Relaxed surfaces of V11Hf9Si10 (Pmm2)

Miller indices refer to the conventional cell with roughly a = 18.1 Å, b = 3.6 Å, c = 7.1 Å. A slab's termination, or an adsorbate's site, needn't be the most stable one. Unless it was free, the lattice is the bulk crystal's, which may come from another functional.

A (001) slab (18 Hf, 20 Si and 22 V atoms), relaxed in r2SCAN with the first 20 atoms held:
60
Lattice="3.6369 0 0 0 18.0362 0 0 0 27.2944" pbc="T T F"
Si 0 3.55 11.827
Si 0 7.19 11.824
Si 0 10.846 11.824
Si 0 14.486 11.827
Si 0 0 11.906
Hf 1.818 5.366 12.634
Hf 1.818 9.018 12.63
Hf 1.818 12.67 12.634
Hf 1.818 1.756 12.675
Hf 1.818 16.281 12.675
V 0 0 14.624
Hf 0 3.53 14.632
Hf 0 7.189 14.62
Hf 0 10.847 14.62
Hf 0 14.506 14.632
Si 1.818 1.654 15.388
Si 1.818 5.359 15.425
Si 1.818 9.018 15.424
Si 1.818 12.677 15.425
Si 1.818 16.383 15.388
Hf 0 3.488 7.65
Hf 0 7.176 7.712
Hf 0 10.86 7.712
Hf 0 14.548 7.65
V 0 0 8.076
Si 1.818 1.688 8.212
Si 1.818 16.348 8.212
Si 1.818 5.322 8.286
Si 1.818 9.018 8.314
Si 1.818 12.715 8.286
V 0 1.733 10.041
V 1.818 3.506 10.048
V 0 5.332 10.04
V 1.818 7.16 10.029
V 1.818 10.876 10.029
V 0 12.704 10.04
V 1.818 14.53 10.048
V 0 16.303 10.041
V 1.818 0 10.13
V 0 9.018 10.053
V 0 1.722 17.177
V 1.818 3.484 17.18
V 0 5.355 17.211
V 1.818 7.194 17.2
V 0 9.018 17.207
V 1.818 10.842 17.2
V 0 12.681 17.211
V 1.818 14.552 17.18
V 0 16.314 17.177
V 1.818 0 17.254
Si 0 3.541 18.92
Si 0 7.191 18.942
Si 0 10.845 18.942
Si 0 14.495 18.92
Si 0 0 19.005
Hf 1.818 1.793 19.645
Hf 1.818 5.356 19.551
Hf 1.818 9.018 19.561
Hf 1.818 12.68 19.551
Hf 1.818 16.243 19.645

A (102) slab (27 Hf, 30 Si and 33 V atoms), relaxed in r2SCAN with the first 45 atoms held:
90
Lattice="3.6369 0 0 0 36.7683 0 0 0 28.7597" pbc="T T F"
Si 0 1.735 11.818
V 0 29.299 11.761
Si 1.818 18.481 12.062
V 1.818 27.505 12.11
Hf 1.818 3.606 12.232
Hf 0 12.902 12.38
Si 0 35.005 12.428
V 0 25.71 12.47
Si 1.818 14.853 12.816
V 1.818 23.895 12.814
Hf 1.818 0.161 12.912
Hf 0 9.313 13.089
Si 0 31.433 13.13
V 0 22.149 13.167
Si 1.818 11.263 13.524
V 1.818 20.462 13.559
Hf 1.818 33.379 13.571
Hf 0 5.725 13.809
V 0 18.753 13.837
Si 0 27.846 13.838
Si 1.818 7.674 14.233
V 1.818 17.004 14.174
Hf 1.818 29.796 14.275
V 0 2.261 14.485
V 0 15.195 14.545
Si 0 24.275 14.546
Si 1.818 4.031 14.914
V 1.818 13.397 14.894
Hf 1.818 26.214 14.986
Hf 0 35.568 15.176
V 0 11.605 15.253
Si 0 20.808 15.311
Si 1.818 0.787 15.555
V 1.818 9.81 15.602
Hf 1.818 22.679 15.725
Si 0 17.31 15.921
Hf 0 31.975 15.873
V 0 8.015 15.963
V 1.818 6.2 16.307
Si 1.818 33.926 16.308
Hf 1.818 19.234 16.405
Si 0 13.738 16.622
Hf 0 28.387 16.581
V 0 4.454 16.66
Si 1.818 30.337 17.016
Si 1.818 2.748 7.929
V 0 1.013 8.013
Hf 0 34.28 8.325
Si 1.818 36.173 8.511
Hf 0 30.654 9.096
Si 1.818 32.588 9.292
V 1.818 4.705 9.398
V 0 3.077 9.704
Hf 0 27.051 9.812
V 1.818 1.379 10.112
Si 1.818 28.97 10.053
V 0 36.462 10.32
Hf 0 23.431 10.48
V 1.818 34.722 10.657
Si 1.818 25.357 10.754
Si 0 5.26 10.992
V 0 32.911 11.019
Si 1.818 21.767 11.375
V 1.818 31.122 11.37
V 0 20.097 11.539
Hf 1.818 7.151 11.581
Hf 0 16.568 11.834
Hf 1.818 15.66 16.9
V 1.818 2.773 17.062
Hf 0 24.813 17.213
V 0 1.058 17.325
Si 0 10.15 17.307
Hf 1.818 12.057 17.586
V 1.818 36.095 17.665
Si 1.818 26.713 17.767
Si 0 6.584 18.011
V 0 34.222 18.079
Hf 1.818 8.482 18.283
V 1.818 32.433 18.42
Si 0 3.105 18.781
V 0 30.665 18.751
Hf 1.818 4.996 19.049
V 1.818 28.894 19.089
V 0 27.201 19.356
Si 0 36.357 19.382
Hf 1.818 1.457 19.744
Si 0 32.75 20.168
Hf 1.818 34.674 20.347
Si 0 29.115 20.854
Hf 1.818 31.03 21.103

A (101) slab (18 Hf, 20 Si and 22 V atoms), relaxed in r2SCAN with the first 26 atoms held:
60
Lattice="3.6369 0 0 0 19.3906 0 0 0 29.7011" pbc="T T F"
V 0 17.02 11.852
V 1.818 15.315 12.519
Hf 0 7.573 12.833
Si 0 19.349 12.824
Si 1.818 9.566 12.899
Hf 1.818 1.938 12.954
V 0 13.616 13.195
V 1.818 11.914 13.862
V 0 4.287 14.123
Si 1.818 6.106 14.226
Si 0 15.961 14.158
Hf 1.818 17.955 14.241
V 0 10.213 14.54
V 1.818 8.49 15.205
Hf 0 1.007 15.426
Si 1.818 3.03 15.44
Si 0 12.561 15.5
Hf 1.818 14.557 15.579
V 0 6.836 15.866
V 1.818 5.248 16.556
Si 0 9.176 16.84
Hf 0 16.989 16.758
Si 1.818 18.987 16.835
Hf 1.818 11.162 16.923
V 0 3.617 17.137
V 1.818 1.957 17.784
Si 1.818 3.583 7.605
V 0 1.9 7.999
V 1.818 5.778 8.673
Si 1.818 0.425 8.789
Hf 0 17.914 8.967
V 0 4.239 9.287
V 1.818 2.673 10.011
Si 0 6.64 10.118
Si 1.818 16.393 10.213
Hf 0 14.447 10.321
Hf 1.818 8.596 10.375
V 0 1.06 10.505
V 1.818 18.756 11.139
Hf 0 10.942 11.504
Hf 1.818 5.263 11.627
Si 1.818 12.967 11.562
Si 0 3.345 11.658
Hf 0 13.564 18.128
Si 0 5.885 18.199
Si 1.818 15.566 18.161
Hf 1.818 7.859 18.26
V 0 0.202 18.521
V 1.818 17.884 19.178
Si 0 2.542 19.424
Hf 1.818 4.451 19.449
Hf 0 10.183 19.367
Si 1.818 12.143 19.586
V 0 16.21 19.822
V 1.818 14.538 20.479
Hf 1.818 1.049 20.664
Si 0 18.516 20.836
V 0 12.924 21.056
Hf 1.818 17 22.072
Si 0 15.075 22.176
